Relaxed structures: P21/m TiS3(001) on R-3c Al2O3(0001)

5 cells of TiS3(001) on 4 of Al2O3(0001), with [100] along [1-210]; the film is strained by −3.3% and −4.8% in the plane and +2.3% along its normal. The learned potential PET-MAD placed the film on the substrate, for up to three pairs of terminations. DFT then relaxed up to 6 Å on each side of the interface, with the rest of the substrate held and the rest of the film rigid, and the same atoms of each slab alone.

The interface (64 Al, 96 O, 90 S and 30 Ti atoms), relaxed in r2SCAN+rVV10:
280
Lattice="4.7491 0 0 0 16.4512 0 0 0 56" pbc="T T F"
Al 0.001 2.742 7.022
Al 2.375 6.855 7.022
Al 0.001 10.968 7.022
Al 2.375 15.081 7.022
O 3.249 0.062 7.215
O 0.804 1.268 7.215
O 3.071 2.781 7.214
O 0.875 4.175 7.215
O 3.178 5.381 7.215
O 0.697 6.894 7.214
O 3.249 8.288 7.215
O 0.804 9.494 7.215
O 3.071 11.007 7.214
O 0.875 12.4 7.215
O 3.178 13.606 7.215
O 0.697 15.12 7.214
Al 2.375 1.37 8.097
Al 0 5.483 8.097
Al 2.375 9.595 8.097
Al 0 13.708 8.097
Al 0 0 8.361
Al 2.375 4.112 8.361
Al 0 8.225 8.361
Al 2.375 12.338 8.361
O 1.637 0.089 9.362
O 3.853 1.371 9.363
O 1.634 2.649 9.361
O 4.012 4.202 9.362
O 1.478 5.484 9.363
O 4.009 6.762 9.361
O 1.637 8.315 9.362
O 3.853 9.596 9.363
O 1.634 10.875 9.361
O 4.012 12.427 9.362
O 1.478 13.709 9.363
O 4.009 14.988 9.361
Al 0 2.741 10.236
Al 2.375 6.854 10.236
Al 0 10.967 10.236
Al 2.375 15.079 10.236
Al 2.374 1.371 10.693
Al 0 5.484 10.693
Al 2.374 9.597 10.693
Al 0 13.709 10.693
O 0.727 1.482 11.539
O 3.295 2.742 11.539
O 0.727 4.001 11.539
O 3.102 5.595 11.539
O 0.92 6.855 11.539
O 3.102 8.114 11.539
O 0.727 9.708 11.539
O 3.295 10.967 11.539
O 0.727 12.227 11.539
O 3.102 13.821 11.539
O 0.92 15.08 11.539
O 3.102 16.34 11.539
Al 0 0 12.377
Al 2.375 4.113 12.377
Al 0 8.226 12.377
Al 2.375 12.338 12.377
Al 0 2.742 12.859
Al 2.375 6.855 12.859
Al 0 10.967 12.859
Al 2.375 15.08 12.859
O 1.454 0 13.697
O 4.022 1.26 13.697
O 1.647 2.853 13.697
O 3.829 4.113 13.697
O 1.647 5.372 13.697
O 4.022 6.966 13.697
O 1.454 8.226 13.697
O 4.022 9.485 13.697
O 1.647 11.079 13.697
O 3.829 12.338 13.697
O 1.647 13.598 13.697
O 4.022 15.192 13.697
Al 2.375 1.371 14.535
Al 0 5.484 14.535
Al 2.375 9.596 14.535
Al 0 13.709 14.535
Al 0 0 15.018
Al 2.375 4.113 15.018
Al 0 8.226 15.018
Al 2.375 12.338 15.018
O 3.102 0.111 15.856
O 0.92 1.371 15.856
O 3.102 2.631 15.856
O 0.727 4.224 15.856
O 3.295 5.484 15.856
O 0.727 6.743 15.856
O 3.102 8.337 15.856
O 0.92 9.596 15.856
O 3.102 10.856 15.856
O 0.727 12.45 15.856
O 3.295 13.709 15.856
O 0.727 14.969 15.856
Al 0 2.742 16.694
Al 2.375 6.855 16.694
Al 0 10.967 16.694
Al 2.375 15.08 16.694
Al 2.375 1.371 17.177
Al 0 5.484 17.177
Al 2.375 9.596 17.177
Al 0 13.709 17.177
O 4.022 1.482 18.015
O 1.454 2.742 18.015
O 4.022 4.001 18.015
O 1.647 5.595 18.015
O 3.829 6.855 18.015
O 1.647 8.114 18.015
O 4.022 9.708 18.015
O 1.454 10.967 18.015
O 4.022 12.227 18.015
O 1.647 13.821 18.015
O 3.829 15.08 18.015
O 1.647 16.34 18.015
Al 2.379 4.119 18.863
Al 0 8.228 18.856
Al 2.373 12.336 18.854
Al 4.747 16.444 18.861
Al 0.002 2.741 19.312
Al 2.373 6.86 19.328
Al 4.748 10.968 19.324
Al 2.375 15.076 19.328
O 3.278 0.002 20.19
O 0.743 1.289 20.215
O 3.124 2.832 20.207
O 0.897 4.107 20.213
O 3.112 5.388 20.19
O 0.73 6.946 20.187
O 3.273 8.232 20.189
O 0.735 9.5 20.18
O 3.108 11.06 20.183
O 0.898 12.343 20.178
O 3.118 13.612 20.188
O 0.732 15.177 20.188
Al 2.384 1.355 21.201
Al 0.002 5.508 21.198
Al 2.37 9.602 21.179
Al 4.746 13.696 21.184
Al 4.741 8.24 21.447
Al 2.374 12.331 21.44
Al 2.379 4.133 21.465
Al 0.006 16.428 21.461
O 3.881 1.296 22.341
O 3.951 4.226 22.34
O 4.051 6.827 22.345
O 1.561 8.34 22.316
O 3.87 9.541 22.349
O 1.665 10.929 22.314
O 3.934 12.432 22.349
O 1.493 13.636 22.314
O 4.052 15.032 22.347
O 1.58 0.072 22.355
Al 0.006 2.741 22.422
O 1.697 2.706 22.362
O 1.517 5.45 22.357
Al 2.381 6.891 22.64
Al 4.747 10.968 22.64
Al 2.381 15.045 22.637
S 0.445 1.095 25.227
S 0.443 4.388 25.23
S 2.343 7.581 25.155
S 0.435 10.966 25.183
S 2.34 14.33 25.151
S 2.47 1.113 25.372
S 2.47 4.348 25.371
S 0.314 7.681 25.405
S 2.464 10.955 25.376
S 0.311 14.251 25.407
Ti 1.404 2.735 26.824
Ti 1.394 5.992 26.822
Ti 1.406 9.303 26.814
Ti 1.406 12.621 26.811
Ti 1.394 15.929 26.821
S 3.779 2.734 27.769
S 3.772 6.018 27.766
S 3.775 9.312 27.756
S 3.775 12.609 27.755
S 3.771 15.902 27.766
S 1.395 1.09 28.647
S 1.396 4.38 28.647
S 1.413 7.674 28.625
S 1.383 10.962 28.614
S 1.413 14.247 28.625
Ti 3.774 1.091 29.573
Ti 3.774 4.381 29.573
Ti 3.774 7.672 29.573
Ti 3.774 10.962 29.573
Ti 3.774 14.252 29.573
S 2.766 2.697 31.113
S 0.044 2.769 31.098
S 2.766 5.988 31.113
S 0.044 6.059 31.098
S 0.044 9.349 31.098
S 2.766 9.278 31.113
S 0.044 12.639 31.098
S 2.766 12.568 31.113
S 0.044 15.93 31.098
S 2.766 15.858 31.113
S 1.318 1.119 34.206
S 4.042 1.069 34.233
S 1.318 4.409 34.206
S 4.042 4.359 34.233
S 4.042 7.649 34.233
S 1.318 7.699 34.206
S 4.042 10.939 34.233
S 1.318 10.989 34.206
S 4.042 14.229 34.233
S 1.318 14.28 34.206
Ti 0.316 2.738 35.752
Ti 0.316 6.028 35.752
Ti 0.316 9.318 35.752
Ti 0.316 12.608 35.752
Ti 0.316 15.899 35.752
S 2.689 2.736 36.699
S 2.689 6.026 36.699
S 2.689 9.316 36.699
S 2.689 12.607 36.699
S 2.689 15.897 36.699
S 0.316 1.093 37.565
S 0.316 4.383 37.565
S 0.316 7.674 37.565
S 0.315 10.964 37.565
S 0.315 14.254 37.565
Ti 2.692 1.091 38.513
Ti 2.692 4.381 38.513
Ti 2.692 7.672 38.513
Ti 2.692 10.962 38.513
Ti 2.692 14.252 38.513
S 3.71 2.769 40.039
S 3.71 6.059 40.039
S 3.71 9.349 40.039
S 3.71 12.639 40.039
S 3.71 15.93 40.039
S 1.684 2.697 40.053
S 1.684 5.988 40.053
S 1.684 9.278 40.053
S 1.684 12.568 40.053
S 1.684 15.858 40.053
S 0.236 1.119 43.147
S 0.236 4.409 43.147
S 0.236 7.699 43.147
S 0.236 10.989 43.147
S 0.236 14.28 43.147
S 2.96 1.069 43.174
S 2.96 4.359 43.174
S 2.96 7.649 43.174
S 2.96 10.939 43.174
S 2.96 14.229 43.174
Ti 3.982 2.738 44.692
Ti 3.982 6.028 44.692
Ti 3.982 9.318 44.692
Ti 3.982 12.608 44.692
Ti 3.982 15.899 44.692
S 1.609 2.737 45.639
S 1.609 6.027 45.639
S 1.609 9.317 45.639
S 1.609 12.607 45.639
S 1.609 15.898 45.639
S 3.981 1.094 46.492
S 3.981 4.384 46.492
S 3.981 7.674 46.492
S 3.981 10.965 46.492
S 3.981 14.255 46.492
Ti 1.607 1.09 47.442
Ti 1.607 4.38 47.442
Ti 1.607 7.67 47.442
Ti 1.607 10.961 47.442
Ti 1.607 14.251 47.442
S 0.593 2.708 48.97
S 2.619 2.764 48.966
S 0.593 5.998 48.97
S 2.618 6.055 48.966
S 0.593 9.288 48.97
S 2.618 9.345 48.966
S 0.593 12.579 48.97
S 2.618 12.635 48.966
S 0.593 15.869 48.97
S 2.618 15.925 48.966

The strained slab of P21/m TiS3(001) alone (90 S and 30 Ti atoms), relaxed in r2SCAN+rVV10:
120
Lattice="4.7491 0 0 0 16.4512 0 0 0 38.4" pbc="T T F"
S 2.378 4.374 7.346
S 0.438 7.68 7.326
S 2.35 10.95 7.313
S 0.437 14.258 7.327
S 0.357 1.105 7.431
S 2.392 1.071 7.364
S 0.343 4.385 7.45
S 2.471 7.66 7.467
S 0.319 10.968 7.479
S 2.47 14.24 7.466
Ti 1.401 2.734 8.924
Ti 1.401 6.024 8.924
Ti 1.4 9.315 8.922
Ti 1.399 12.604 8.924
Ti 1.4 15.894 8.923
S 3.773 2.733 9.868
S 3.775 6.023 9.869
S 3.774 9.313 9.868
S 3.774 12.604 9.869
S 3.775 15.894 9.868
S 1.402 1.088 10.735
S 1.403 4.379 10.735
S 1.396 7.67 10.735
S 1.406 10.959 10.735
S 1.396 14.249 10.735
Ti 3.775 1.089 11.677
Ti 3.775 4.38 11.677
Ti 3.775 7.67 11.677
Ti 3.775 10.96 11.677
Ti 3.775 14.25 11.677
S 2.767 2.696 13.217
S 0.044 2.767 13.202
S 2.767 5.986 13.217
S 0.044 6.057 13.202
S 0.044 9.347 13.202
S 2.767 9.276 13.217
S 0.044 12.638 13.202
S 2.767 12.566 13.217
S 0.044 15.928 13.202
S 2.767 15.857 13.217
S 1.319 1.117 16.31
S 4.043 1.067 16.337
S 1.319 4.407 16.31
S 4.043 4.357 16.337
S 4.043 7.647 16.337
S 1.319 7.697 16.31
S 4.043 10.938 16.337
S 1.319 10.988 16.31
S 4.043 14.228 16.337
S 1.319 14.278 16.31
Ti 0.317 2.736 17.856
Ti 0.317 6.026 17.856
Ti 0.317 9.316 17.856
Ti 0.317 12.607 17.856
Ti 0.317 15.897 17.856
S 2.69 2.734 18.803
S 2.69 6.025 18.803
S 2.69 9.315 18.803
S 2.69 12.605 18.803
S 2.69 15.895 18.803
S 0.316 1.092 19.669
S 0.316 4.382 19.669
S 0.316 7.672 19.669
S 0.316 10.962 19.669
S 0.316 14.252 19.669
Ti 2.692 1.089 20.617
Ti 2.692 4.38 20.617
Ti 2.692 7.67 20.617
Ti 2.692 10.96 20.617
Ti 2.692 14.25 20.617
S 3.711 2.767 22.143
S 3.711 6.057 22.143
S 3.711 9.347 22.143
S 3.711 12.638 22.143
S 3.711 15.928 22.143
S 1.685 2.696 22.157
S 1.685 5.986 22.157
S 1.685 9.276 22.157
S 1.685 12.566 22.157
S 1.685 15.857 22.157
S 0.237 1.117 25.251
S 2.961 1.067 25.278
S 0.237 4.407 25.251
S 2.961 4.357 25.278
S 2.961 7.647 25.278
S 0.237 7.697 25.251
S 2.961 10.938 25.278
S 0.237 10.988 25.251
S 2.961 14.228 25.278
S 0.237 14.278 25.251
Ti 3.983 2.736 26.797
Ti 3.983 6.026 26.797
Ti 3.983 9.316 26.797
Ti 3.983 12.607 26.797
Ti 3.983 15.897 26.797
S 1.609 2.735 27.743
S 1.609 6.025 27.743
S 1.609 9.315 27.743
S 1.609 12.606 27.743
S 1.609 15.896 27.743
S 3.982 1.092 28.597
S 3.982 4.382 28.597
S 3.982 7.673 28.597
S 3.982 10.963 28.597
S 3.982 14.253 28.597
Ti 1.608 1.088 29.546
Ti 1.608 4.379 29.546
Ti 1.608 7.669 29.546
Ti 1.608 10.959 29.546
Ti 1.608 14.249 29.546
S 0.594 2.706 31.074
S 2.619 2.763 31.07
S 0.594 5.996 31.074
S 2.619 6.053 31.07
S 0.594 9.287 31.074
S 2.619 9.343 31.07
S 0.594 12.577 31.074
S 2.619 12.633 31.07
S 0.594 15.867 31.074
S 2.619 15.924 31.07
